Relaxed structures from a DFT study of the aqueous cleavage of the Si-Si bond of Si(OH)3-SiH3 (a cluster model of silicon) by acid hydrolysis with H3O⁺; 3 further explicit waters

They can include metastable forms and fragments. Learned potentials proposed many of the starting structures.

The reactants' complex (15 H, 7 O and 2 Si atoms, charge +1, singlet), relaxed in B3LYP-D4 in a continuum of water:
24
pbc="F F F"
O 0.351 -1.52 0.922
Si -1.107 -0.829 0.539
O -1.101 0.682 1.145
O -1.129 -0.842 -1.123
Si -2.914 -1.997 1.46
O 1.197 -0.363 -2.522
O 0.14 2.764 -0.134
O 2.206 1.338 -0.919
O 2.703 -0.122 1.106
H 0.534 -2.427 0.629
H -0.647 1.431 0.688
H 0.32 -0.565 -2.115
H -2.818 -3.437 1.106
H -2.907 -1.864 2.94
H -4.194 -1.457 0.933
H 1.817 0.671 -1.609
H 1.003 -0.012 -3.406
H -1.928 -0.548 -1.59
H -0.393 3.132 -0.86
H 0.352 3.519 0.439
H 1.447 1.944 -0.648
H 2.449 0.783 -0.079
H 2.749 0.372 1.94
H 1.871 -0.652 1.156

The products' complex (15 H, 7 O and 2 Si atoms, charge +1, singlet), relaxed in B3LYP-D4 in a continuum of water:
24
pbc="F F F"
O -0.691 -1.421 0.733
Si -1.629 -0.413 -0.119
O -2.753 -1.258 -0.935
O -2.419 0.702 0.792
Si 1.493 -1.696 -2.447
O 1.74 -0.457 1.649
O -0.734 2.781 1.74
O -0.626 0.476 -1.085
O 1.166 1.76 0.412
H 0.173 -1.118 1.1
H -2.487 -2.046 -1.435
H -3.123 0.419 1.396
H 2.035 -1.312 -1.123
H 0.155 -2.316 -2.291
H 1.399 -0.503 -3.323
H 2.493 -0.95 1.283
H 2.409 -2.683 -3.075
H 1.884 -0.428 2.61
H -0.628 2.75 2.705
H -1.432 2.119 1.53
H 0.604 1.341 -0.307
H -1.01 1.042 -1.774
H 0.468 2.245 1.019
H 1.513 0.968 0.944

An intermediate (15 H, 7 O and 2 Si atoms, charge +1, singlet), relaxed in B3LYP-D4 in a continuum of water:
24
pbc="F F F"
O 0.832 -1.335 -0.968
Si -0.234 -0.31 0.002
O 0.738 -0.459 1.36
O -0.069 1.084 -0.892
Si -2.206 -1.567 -0.171
O 3.255 -0.755 -1.038
O -1.276 0.966 1.239
O 3.232 0.864 0.918
O -3.345 2.272 0.241
H 0.491 -1.672 -1.811
H 1.262 -1.275 1.375
H 0.451 0.977 -1.703
H -2.556 -2.132 1.161
H -3.338 -0.709 -0.612
H -2.076 -2.695 -1.132
H 3.472 -0.289 -1.866
H 2.222 -1.027 -1.067
H 3.351 -0.077 -0.255
H -2.062 1.468 0.868
H -1.528 0.626 2.113
H 2.366 0.592 1.293
H 3.886 0.692 1.615
H -3.077 3.058 -0.263
H -3.791 1.703 -0.407
